Relaxed structures: amorphous Zr54Al23Sc23 oxide

A learned potential made each cell by melting and quenching, and DFT then relaxed it at 0 K.

A cell of the glass, with its volume free (Al8O62Sc8Zr19), relaxed in r2SCAN+rVV10:
97
Lattice="10.4861 0 0 0 10.4861 0 0 0 10.4861" pbc="T T T"
Zr 9.195 3.499 0.018
O 1.42 0.848 0.156
Zr 1.661 5.504 0.304
O 4.574 9.251 0.426
O 3.439 2.546 0.475
O 0.775 3.521 0.459
Zr 9.144 7.005 0.515
O 7.888 5.16 0.552
O 5.545 4.13 0.667
O 2.136 7.465 0.998
Al 5.629 10.464 1.11
O 10.163 8.843 1.264
O 5.787 6.643 1.536
O 3.135 5.144 1.554
O 0.037 5.913 1.562
Al 4.088 3.689 1.73
O 8.353 2.909 1.777
Zr 2.4 1.238 1.898
O 6.922 9.743 2.045
Sc 3.832 7.008 2.057
O 4.585 0.916 2.167
Al 1.088 8.333 2.162
Zr 7.035 4.818 2.356
O 8.25 6.932 2.371
O 2.161 9.679 2.478
O 2.904 3.006 2.954
O 0.598 1.801 3.122
O 5.349 3.736 3.124
Zr 6.644 8.113 3.063
O 4.613 8.557 3.22
Sc 10.038 5.922 3.505
Zr 9.096 2.415 3.579
O 0.955 7.443 3.697
O 8.609 4.397 3.762
Al 3.316 9.591 3.836
Sc 5.079 1.731 3.915
O 6.362 6.052 3.939
O 3.467 6.235 3.983
O 3.02 0.82 4.094
O 7.327 1.681 4.266
Zr 1.895 2.448 4.664
O 0.785 4.829 4.78
Zr 4.674 4.853 4.916
O 9.001 6.968 4.851
O 6.778 8.551 5.105
O 9.179 10.047 5.17
O 5.268 0.205 5.332
O 2.92 8.763 5.337
O 10.258 2.642 5.44
O 4.044 2.772 5.372
Zr 2.003 6.651 5.452
Zr 7.337 0.165 5.7
Zr 7.32 6.183 5.743
Al 9.402 8.426 5.704
O 6.486 4.28 5.762
O 3.093 4.957 6.167
O 1.68 1.064 6.315
O 5.318 6.5 6.27
Al 0.016 4.233 6.407
Sc 4.888 8.511 6.386
O 0.47 8.082 6.457
Sc 4.249 1.318 6.868
Al 10.326 1.497 6.908
O 8.816 4.92 6.875
O 8.466 1.609 7.019
O 0.861 5.659 7.101
O 8.352 7.776 7.105
Zr 1.794 9.552 7.113
Sc 7.312 3.398 7.292
O 3 7.429 7.396
O 3.868 9.902 7.605
O 6.914 9.96 7.553
O 5.971 1.926 7.696
O 0.367 2.986 7.836
O 0.006 10.484 7.867
Sc 3.679 5.57 7.96
Zr 9.865 6.562 8.011
O 3.486 2.233 8.43
O 5.507 4.644 8.51
O 5.617 7.948 8.468
Al 7.343 8.475 8.49
Zr 7.652 0.922 8.974
O 2.371 4.559 9.145
O 1.869 9.297 9.123
O 7.649 3.108 9.249
Zr 1.773 2.581 9.39
O 7.732 6.951 9.411
O 10.309 7.871 9.42
Zr 3.741 8.504 9.353
Sc 5.141 2.764 9.576
O 9.987 5.362 9.64
O 8.279 9.539 9.634
O 3.983 6.521 9.88
Zr 10.44 9.96 9.945
O 9.434 1.411 9.967
Zr 6.008 5.933 10.014
O 6.105 1.068 10.289

A cell of the glass, with its volume free (Al8O62Sc8Zr19), relaxed in r2SCAN+rVV10:
97
Lattice="10.4753 0 0 0 10.4753 0 0 0 10.4753" pbc="T T T"
Zr 5.345 0.239 0.099
O 1.095 0.754 0.159
Zr 6.193 7.389 0.181
O 9.558 3.652 0.274
Zr 7.518 3.243 0.432
O 10.087 9.175 0.428
O 1.62 3.115 0.672
Zr 4.356 4.813 0.926
O 2.511 5.684 0.886
O 3.856 1.19 0.952
O 8.143 7.215 1.031
O 2.436 8.307 0.979
O 6.45 9.159 1.135
Sc 8.428 9.985 1.246
O 0.113 6.343 1.277
O 7.024 1.1 1.356
Zr 10.343 2.234 1.514
Sc 1.198 9.776 1.737
O 5.98 3.634 1.933
O 5.366 6.472 1.853
Al 1.759 6.949 1.962
O 9.877 0.442 2.38
Sc 2.953 2.041 2.479
O 8.481 2.995 2.475
O 3.48 3.988 2.606
Zr 9.237 6.902 2.836
O 0.763 8.203 2.916
O 8.278 8.917 3.004
Zr 6.452 1.913 3.089
O 0.915 2.818 3.059
O 2.34 0.24 3.159
Zr 6.297 8.19 3.411
O 7.504 6.174 3.537
O 5.106 9.707 3.468
O 2.21 6.25 3.592
Sc 5.723 5.147 3.683
O 4.57 1.682 3.783
O 10.058 5.057 3.96
Zr 1.824 4.31 4.09
Al 3.613 10.135 4.269
O 7.842 1.218 4.358
O 5.156 6.922 4.503
Zr 8.767 3.39 4.588
O 6.563 3.475 4.567
O 9.726 7.764 4.703
Al 1.015 8.41 4.729
O 2.821 8.63 4.795
Zr 8.85 10.013 4.753
O 4.015 4.593 5.01
O 2.434 2.49 5.071
O 7.131 8.856 5.226
O 0.442 10.04 5.23
Sc 3.358 6.741 5.26
O 10.033 2.167 5.575
Zr 4.524 2.681 5.587
Sc 10.035 6.077 5.81
O 3.693 0.371 5.984
O 1.289 4.778 6.003
Zr 1.179 1.241 6.067
O 8.712 4.509 6.262
O 1.153 7.404 6.268
O 8.501 10.301 6.819
O 8.536 6.944 6.873
O 5.958 2.09 6.969
O 3.306 6.04 7.234
O 5.309 7.99 7.209
Zr 7.409 8.578 7.221
Al 2.415 4.533 7.312
O 3.615 3.215 7.389
O 5.938 5.159 7.573
Zr 4.345 9.83 7.679
Al 4.825 6.455 7.922
Al 1.216 7.936 7.917
Zr 7.995 5.283 8.046
O 1.072 1.006 8.105
Sc 7.672 1.238 8.132
O 2.717 8.777 8.308
O 6.357 10.111 8.399
Zr 5.459 3.345 8.509
O 10.296 8.858 8.455
O 7.804 3.308 8.585
O 1.522 3.861 8.668
O 3.982 0.882 8.911
O 7.441 7.344 9.03
O 9.674 5.642 9.108
O 1.477 6.837 9.301
Al 10.459 10.401 9.39
Zr 2.399 2.067 9.527
O 8.892 0.737 9.75
O 6.28 1.933 9.748
O 4.421 6.478 9.665
O 3.976 3.511 9.922
Al 3.072 7.786 9.886
O 4.631 8.872 9.924
Sc 9.546 7.443 10.021
O 6.441 4.821 10.186
Zr 0.817 4.919 10.269

A cell of the glass, with its volume free (Al8O62Sc8Zr19), relaxed in r2SCAN+rVV10:
97
Lattice="10.4645 0 0 0 10.4645 0 0 0 10.4645" pbc="T T T"
Zr 0.393 8.295 0.124
Sc 10.272 2.732 0.169
Al 5.383 10.386 0.16
Sc 1.419 5.379 0.426
O 3.97 1.072 0.54
O 3.09 4.345 0.603
O 4.767 6.482 0.625
O 10.028 6.454 0.619
Al 2.251 0.802 0.719
O 5.595 3.936 0.71
O 2.057 7.289 0.655
O 7.548 6.365 0.868
O 9.346 9.089 1.241
Zr 7.362 2.329 1.326
Zr 3.784 8.061 1.502
O 1.733 9.747 1.462
O 0.187 4.236 1.614
Zr 3.974 2.905 1.731
Zr 7.362 8.458 1.706
O 5.306 9.502 1.816
O 7.581 0.296 1.893
O 9.607 1.858 1.911
O 2.062 2.12 1.922
Zr 5.995 5.543 2.094
Al 9.301 0.144 2.231
Zr 9.16 5.581 2.414
O 5.687 1.97 2.525
O 7.46 4.067 2.648
O 4.911 7.076 3.026
Sc 0.634 2.987 3.169
O 4.666 4.215 3.318
O 7.565 6.681 3.25
O 10.433 6.881 3.275
Al 1.572 9.698 3.287
O 2.679 8.291 3.443
Sc 6.133 0.237 3.575
O 7.36 9.048 3.63
O 10.308 10.108 3.577
O 2.05 4.4 3.745
O 9.878 4.488 4.135
O 2.383 0.491 4.182
O 7.732 1.385 4.333
Sc 6.367 3.076 4.333
Zr 0.963 5.924 4.687
Al 3.57 4.47 4.79
Al 7.579 7.69 4.798
O 5.013 9.531 4.829
Zr 4.219 7.716 4.863
O 0.115 2.116 4.953
O 5.207 1.691 5.219
Sc 9.194 0.39 5.289
O 3.023 6.096 5.35
O 7.552 3.973 5.648
O 6.068 7.038 5.587
O 5.116 4.411 5.843
O 8.535 6.45 5.848
Zr 1.917 1.288 5.887
O 8.441 9.003 5.854
O 2.825 3.276 5.997
Zr 9.461 3.529 6.066
O 0.912 7.556 6.179
O 0.512 4.919 6.473
O 0.51 10.353 6.501
Sc 5.117 10.411 6.592
Zr 6.781 5.511 6.878
O 8.833 1.662 7.015
Zr 9.497 7.756 7.026
O 3.479 0.927 7.147
Zr 4.698 2.762 7.055
O 3.742 8.391 7.069
O 0.804 2.346 7.544
O 6.144 1.428 7.591
O 6.161 9.134 7.815
Zr 1.737 4.081 7.872
O 8.562 4.34 7.886
Zr 1.984 7.67 7.881
O 6.041 3.978 8.314
O 5.317 6.441 8.343
Zr 0.005 0.534 8.394
O 7.92 7.007 8.368
Al 4.875 8.14 8.468
O 9.144 9.33 8.527
Zr 7.586 2.417 8.586
O 3.525 3.449 8.601
O 2.631 5.917 8.724
O 0.127 7.047 8.746
Al 7.529 8.745 8.808
O 1.335 9.266 8.996
O 0.448 4.322 9.456
O 9.077 1.421 9.599
Zr 4.578 4.967 9.59
Sc 8.903 5.54 9.561
O 4.254 8.972 9.926
O 1.123 1.291 9.975
O 6.438 1.43 10.212
O 6.824 9.14 10.323
O 8.33 3.672 10.443

A cell of the glass, with its volume free (Al8O62Sc8Zr19), relaxed in r2SCAN+rVV10:
97
Lattice="10.551 0 0 0 10.551 0 0 0 10.551" pbc="T T T"
O 9.305 1.943 0.082
O 1.132 0.74 0.261
O 3.811 6.462 0.338
Sc 2.413 2.473 0.57
O 4.634 10.492 0.616
O 1.268 5.784 0.656
O 6.603 7.539 0.879
Zr 7.811 3.185 0.99
O 6.371 4.844 1.054
O 1.807 8.098 1.259
Zr 2.63 9.982 1.253
O 0.807 3.292 1.409
O 9.16 7.438 1.391
O 3.63 3.928 1.507
Al 2.861 5.508 1.454
Zr 9.714 0.434 1.582
Sc 5.973 9.399 1.711
O 8.862 4.702 2.036
O 7.65 10.465 2.033
O 2.899 1.268 2.219
Zr 7.533 6.273 2.231
Zr 0.382 7.257 2.325
O 6.474 2.568 2.505
O 3.979 8.893 2.472
O 0.51 9.814 2.511
O 8.985 2.067 2.668
Zr 5.224 4.037 2.903
Sc 10.317 3.543 3.138
O 2.969 6.071 3.15
O 5.646 5.99 3.21
O 0.556 5.443 3.454
Sc 7.418 1.066 3.693
O 6.224 8.508 3.705
Zr 4.34 7.55 3.835
O 8.214 6.733 4.027
Zr 3.049 1.616 4.185
O 1.462 2.961 4.181
O 0.133 7.905 4.191
O 5.139 0.915 4.348
Al 0.195 9.692 4.331
O 3.919 3.543 4.382
O 9.144 10.481 4.422
O 1.759 0.05 4.671
O 6.533 4.108 4.825
Zr 2.197 4.764 4.783
O 9.44 4.015 4.98
Sc 9.833 6.015 4.999
Zr 7.249 7.968 5.425
O 3.259 8.312 5.355
O 7.619 1.743 5.723
Al 7.97 3.473 5.686
O 3.775 5.648 5.913
O 1.032 5.985 6.093
O 6.963 9.841 6.129
O 5.78 6.958 6.233
Zr 5.453 0.784 6.335
O 0.119 9.584 6.275
O 3.304 1.349 6.369
O 8.871 7.055 6.445
Sc 8.848 0.151 6.51
Zr 5.535 4.676 6.458
Zr 2.2 10.106 6.622
O 2.044 3.683 6.835
O 5.345 2.765 7.023
O 7.65 4.455 7.12
Zr 3.726 7.354 7.096
O 4.222 9.693 7.253
Zr 10.309 7.969 7.526
Al 1.298 5.058 7.597
O 1.902 8.3 7.723
Al 2.435 2.319 7.891
O 1.417 0.825 8.029
O 8.768 9.112 8.089
O 9.297 1.246 8.158
O 10.283 5.345 8.334
O 5.957 0.796 8.401
O 2.554 5.994 8.426
Al 8.495 5.195 8.462
O 5.385 4.621 8.699
O 4.87 7.682 8.821
Al 5.36 2.703 8.859
O 7.591 6.597 9.097
O 3.652 2.309 9.228
Al 0.174 1.366 9.315
O 1.109 3 9.299
Zr 4.89 9.761 9.266
Sc 7.82 0.771 9.479
O 10.54 7.73 9.536
Zr 2.037 7.441 9.836
O 2.903 9.291 9.877
O 8.614 4.344 9.98
Zr 5.632 6.118 10.03
O 6.782 9.545 10.045
O 6.633 2.417 10.081
Zr 8.407 8.241 10.096
Sc 0.005 4.318 10.421
O 9.279 10.044 10.45

A cell of the glass, with its volume free (Al8O62Sc8Zr19), relaxed in r2SCAN+rVV10:
97
Lattice="10.4413 0 0 0 10.4413 0 0 0 10.4413" pbc="T T T"
O 1.552 4.017 0.243
O 9.287 2.963 0.334
O 9.056 0.261 0.475
O 3.938 1.106 0.472
O 4.883 8.876 0.582
O 2.178 6.702 0.664
O 9.366 5.716 0.79
Al 0.375 10.007 0.792
O 2.292 9.617 0.856
O 6.802 3.324 1.013
O 0.853 1.354 1.077
O 7.331 8.377 1.371
O 6.627 0.412 1.463
Zr 2.909 4.925 1.533
Sc 8.058 1.761 1.587
O 10.424 8.433 1.58
O 4.971 6.112 1.755
O 4.253 3.417 1.855
Sc 0.294 3.301 1.971
Zr 8.724 7.145 2.038
Zr 2.759 1.049 2.188
Zr 2.021 8.056 2.221
Zr 5.967 4.318 2.551
Zr 5.762 9.454 2.662
O 0.921 5.01 2.827
O 7.58 5.556 2.887
O 9.174 2.59 3.06
O 1.899 2.571 3.191
O 3.017 6.243 3.164
O 3.889 8.535 3.158
O 1.773 10.053 3.236
O 4.479 0.694 3.339
Al 4.641 6.877 3.44
O 6.573 2.781 3.796
O 6.162 7.724 3.763
O 8.833 7.559 4.014
O 1.295 7.653 4.084
O 6.845 10.291 4.245
Al 1.699 5.755 4.273
O 5.337 5.394 4.358
Al 8.232 3.038 4.473
Al 2.075 2.861 4.936
Zr 5.515 1.298 5.047
O 2.792 4.52 4.989
Zr 7.307 6.408 4.964
Sc 2.53 9.367 4.975
O 8.451 4.556 5.324
Sc 10.226 7.885 5.376
O 1.671 0.946 5.643
O 8.369 1.748 5.663
O 3.708 2.439 5.734
O 0.447 3.23 5.675
Al 7.623 9.783 5.764
O 0.864 6.046 5.871
O 3.686 7.685 5.974
O 9.382 9.696 6.013
O 4.099 10.31 5.968
Zr 4.684 4.457 6.11
O 6.867 8.243 6.303
Zr 10.232 1.398 6.426
O 6.02 2.873 6.374
O 8.935 6.753 6.52
O 1.319 8.732 6.598
O 6.462 0.289 6.762
O 6.29 5.807 6.778
Zr 9.916 4.796 6.858
Zr 4.909 8.796 7.195
Zr 3.039 1.235 7.362
Zr 2.234 6.874 7.4
O 3.567 5.179 7.525
Zr 7.346 2.015 7.733
O 9.32 2.983 7.85
O 1.216 1.799 8.021
Zr 7.551 6.929 8.101
O 9.104 0.62 8.157
Sc 10.25 9.089 8.15
O 1.27 4.941 8.294
O 3.801 10.167 8.501
O 3.704 2.695 8.631
O 9.043 5.473 8.649
O 3.741 7.586 8.628
O 0.798 7.423 8.73
O 6.663 3.467 8.91
Al 2.828 4.23 8.921
O 6.121 8.346 8.857
O 8.614 8.436 9.096
O 6.49 0.978 9.38
Zr 10.289 1.672 9.538
O 0.678 10.168 9.488
O 6.713 6.066 9.845
Sc 0.488 5.909 9.984
Sc 7.993 4.462 10.09
O 3.961 4.979 10.093
Sc 5.231 2.548 10.203
Zr 4.93 6.894 10.184
Zr 7.267 9.687 10.175
Al 3.687 9.941 10.246

A cell of the glass, with its volume free (Al8O62Sc8Zr19), relaxed in r2SCAN+rVV10:
97
Lattice="10.3994 0 0 0 10.3994 0 0 0 10.3994" pbc="T T T"
O 4.032 9.116 0.038
Zr 6.32 3.854 0.254
Al 3.275 4.76 0.292
Zr 8.237 6.717 0.53
Zr 0.45 9.723 0.474
Al 0.2 3.9 0.709
O 9.966 5.572 0.941
Sc 5.96 8.949 0.904
Sc 3.285 0.377 1.249
Zr 8.119 1.151 1.155
Al 3.341 7.662 1.242
O 1.782 4.347 1.48
O 4.528 4.356 1.495
O 5.069 7.197 1.507
O 1.43 8.162 1.522
O 7.281 5.255 1.731
O 9.814 2.819 1.922
O 4.456 1.666 1.95
O 6.904 2.78 2.003
O 1.453 0.412 2.116
O 9.476 10.042 2.14
O 7.679 7.843 2.178
Zr 0.929 6.303 2.383
O 3.631 9.175 2.431
O 6.625 10.32 2.409
O 2.899 6.426 2.525
Zr 6.087 6.517 3.047
Sc 3.277 4.346 3.109
Zr 8.339 3.765 3.346
O 8.364 1.386 3.372
Zr 5.773 1.615 3.378
Zr 0.171 1.355 3.5
O 9.808 5.343 3.582
Sc 2.067 9.052 3.567
Zr 8.064 9.458 3.634
O 0.522 7.646 4.01
O 1.841 2.84 4.124
O 6.007 8.28 4.085
O 4.487 3.133 4.183
O 7.24 5.233 4.295
O 4.67 5.703 4.398
O 2.033 5.378 4.574
O 1.694 0.355 4.709
O 4.537 0.537 4.683
O 7.018 2.779 4.843
O 9.75 2.924 4.816
Al 9.628 6.665 4.791
O 9.606 0.129 5.066
O 8.463 7.942 5.084
O 3.258 8.396 5.208
O 7.064 10.238 5.405
Zr 3.199 1.881 5.454
Zr 0.882 4.162 5.617
Zr 5.825 4.339 5.558
Zr 5.12 9.235 5.567
Sc 8.366 1.665 5.907
Zr 3.263 6.466 5.901
O 9.834 5.573 6.164
Sc 0.713 10.277 6.477
O 4.808 2.704 6.57
O 2.103 3.064 6.828
Zr 7.985 8.925 6.847
O 6.135 7.976 6.888
O 4.646 5.401 6.968
O 7.089 5.108 7.054
O 2.558 0.517 7.202
O 1.954 5.666 7.154
O 9.961 8.854 7.246
O 8.751 3.118 7.381
O 10.394 1.281 7.604
O 7.786 0.702 7.813
O 3.405 7.655 7.81
O 5.078 10.229 7.858
Zr 8.991 5.009 7.975
O 8.33 7.198 8.049
Sc 4.213 3.687 8.169
Zr 6.151 6.434 8.315
Sc 1.565 2.098 8.642
Zr 3.284 9.531 8.586
Al 6.224 0.895 8.746
Al 1.967 6.715 8.675
Al 9.999 7.834 8.686
Al 9.091 1.929 8.775
O 0.183 6.182 8.801
O 1.327 8.5 9.049
O 5.463 2.449 9.235
O 10.395 3.283 9.445
O 2.769 3.499 9.528
O 4.998 5.07 9.499
O 7.611 5.21 9.575
O 2.106 0.486 9.896
O 6.646 7.646 9.921
O 7.901 2.576 10.05
O 9.618 0.744 10.115
O 6.708 0.176 10.305
O 2.765 6.419 10.26
O 9.435 8.307 10.309
